Relaxed surfaces of RaZrS3 (P63/mmc)

Miller indices refer to the conventional cell with roughly a = 7.0 Å, c = 6.2 Å. A slab's termination, or an adsorbate's site, needn't be the most stable one. Unless it was free, the lattice is the bulk crystal's, which may come from another functional.

A (10-10) slab (6 Ra, 18 S and 6 Zr atoms), relaxed in r2SCAN+rVV10 with the first 10 atoms held:
30
Lattice="6.2351 0 0 0 6.9602 0 0 0 32.0323" pbc="T T F"
Ra 1.559 0 14.007
S 1.559 3.48 13.988
S 4.676 1.723 15.002
S 4.676 5.237 15.002
Zr 0 3.48 16.016
Zr 3.118 3.48 16.016
S 1.559 1.723 17.03
S 1.559 5.237 17.03
Ra 4.676 0 18.025
S 4.676 3.48 18.045
S 1.559 0 7.931
Ra 1.559 3.48 8.377
S 4.676 1.806 8.981
S 4.676 5.154 8.981
Zr 3.135 0 9.921
Zr 6.218 0 9.921
S 1.559 1.723 11.028
S 1.559 5.237 11.028
S 4.676 0 11.978
Ra 4.676 3.48 12.023
Ra 1.559 3.48 20.009
S 1.559 0 20.054
S 4.676 1.723 21.004
S 4.676 5.237 21.004
Zr 0.017 0 22.111
Zr 3.101 0 22.111
S 1.559 1.806 23.052
S 1.559 5.154 23.052
Ra 4.676 3.48 23.655
S 4.676 0 24.101

A (21-30) slab (10 Ra, 30 S and 10 Zr atoms), relaxed in r2SCAN+rVV10 with the first 22 atoms held:
50
Lattice="6.2351 0 0 0 18.415 0 0 0 28.8664" pbc="T T F"
Zr 0 6.577 12.155
Zr 3.118 6.577 12.155
S 1.559 4.585 12.538
S 1.559 13.818 12.517
Ra 4.676 2.631 12.914
S 4.676 11.826 12.9
S 1.559 7.905 13.688
Ra 1.559 17.1 13.674
S 4.676 15.145 14.05
S 4.676 5.913 14.072
Zr 0 13.154 14.433
Zr 3.118 13.154 14.433
S 1.559 1.979 14.795
S 1.559 11.162 14.817
Ra 4.676 9.208 15.193
S 4.676 18.402 15.178
Ra 1.559 5.261 15.952
S 1.559 14.482 15.967
S 4.676 3.307 16.328
S 4.676 12.49 16.35
Zr 0 1.315 16.711
Zr 3.118 1.315 16.711
S 1.559 0.864 8.009
S 4.676 17.008 8.442
S 4.676 2.05 9.537
Ra 1.559 3.778 9.468
Zr 0.003 0.034 9.758
Zr 3.115 0.034 9.758
S 1.559 7.275 10.254
S 1.559 16.429 10.296
S 4.676 5.249 10.636
Ra 4.676 14.955 10.835
S 1.559 1.265 11.471
Ra 1.559 10.254 11.703
S 4.676 8.632 11.847
S 4.676 17.878 11.829
S 1.559 8.429 17.037
S 1.559 17.675 17.019
Ra 4.676 16.053 17.163
S 4.676 6.627 17.395
Ra 1.559 11.352 18.031
S 1.559 2.643 18.23
S 4.676 0.617 18.612
S 4.676 9.878 18.57
Zr 3.12 7.858 19.109
Zr 6.232 7.858 19.109
S 1.559 5.843 19.329
Ra 4.676 4.114 19.398
S 1.559 9.299 20.425
S 4.676 7.028 20.857

A (11-20) slab (6 Ra, 18 S and 6 Zr atoms), relaxed in r2SCAN+rVV10 with the first 14 atoms held:
30
Lattice="6.2351 0 0 0 12.0555 0 0 0 26.3935" pbc="T T F"
S 1.559 1.014 11.44
S 4.676 11.041 11.44
S 4.676 5.014 11.473
S 1.559 7.042 11.473
Zr 0 0 13.197
Zr 3.118 0 13.197
S 4.676 2.028 13.197
Ra 1.559 4.018 13.197
Ra 4.676 8.037 13.197
S 1.559 10.027 13.197
S 4.676 5.014 14.92
S 1.559 7.042 14.92
S 1.559 1.014 14.953
S 4.676 11.041 14.953
S 4.676 4.893 8
S 1.559 7.163 8
Zr 0 6.028 9.582
Zr 3.118 6.028 9.582
S 1.559 3.983 9.753
S 4.676 8.073 9.753
Ra 4.676 2.359 9.976
Ra 1.559 9.696 9.976
Ra 4.676 2.359 16.417
Ra 1.559 9.696 16.417
S 1.559 3.983 16.64
S 4.676 8.073 16.64
Zr 0 6.028 16.811
Zr 3.118 6.028 16.811
S 4.676 4.893 18.393
S 1.559 7.163 18.393

A (30-31) slab (12 Ra, 36 S and 12 Zr atoms), relaxed in r2SCAN+rVV10 with the first 21 atoms held:
60
Lattice="6.9602 0 0 3.4801 19.6527 0 0 0 28.3871" pbc="T T F"
Zr 6.96 2.967 12.281
S 1.757 1.173 12.768
S 5.204 1.173 12.768
S 3.48 17.547 12.777
Ra 6.96 17.553 12.759
Zr 6.96 5.935 13.237
S 5.204 10.697 13.706
S 8.717 10.697 13.706
Ra 3.48 13.969 13.715
S 6.96 13.975 13.697
Zr 6.96 8.902 14.194
Ra 3.48 3.835 14.672
S 6.96 3.829 14.69
S 1.757 7.107 14.681
S 5.204 7.107 14.681
Zr 6.96 11.869 15.15
S 3.48 0.257 15.61
Ra 6.96 0.251 15.628
S 5.204 16.631 15.619
S 8.717 16.631 15.619
Zr 6.96 14.837 16.106
S 3.518 15.562 7.986
S 7.922 12.871 8.191
Ra 6.987 15.908 8.383
Zr 2.949 13.461 9.349
S 6.953 2.104 9.877
S 5.289 18.408 9.919
S 8.688 18.358 9.872
Ra 3.46 2.172 10.302
S 3.583 11.382 10.443
Zr 3.615 16.53 10.351
S 5.145 14.666 10.828
Ra 6.825 11.771 11.034
S 8.673 14.875 10.993
Zr 10.392 19.591 11.204
S 1.782 4.763 11.839
S 5.172 4.759 11.848
S 6.954 8.118 11.759
Ra 3.474 8.253 12.057
S 6.961 9.743 16.605
Ra 3.481 9.869 16.588
S 5.178 13.063 16.56
S 8.744 13.065 16.557
Zr 6.96 17.791 17.201
Ra 6.962 6.005 17.409
S 3.483 6.381 17.518
S 1.769 3.062 17.574
S 5.187 3.06 17.572
Zr 3.479 1.182 17.94
Ra 3.481 15.543 18.095
S 6.959 15.701 18.544
S 5.173 19.08 18.485
S 8.744 19.08 18.489
Zr 3.477 4.134 19.247
S 3.502 9.476 19.735
Zr 3.491 7.158 19.797
Ra 6.956 1.95 20.002
S 1.692 5.542 20.358
S 5.279 5.529 20.352
S 3.476 2.018 20.473
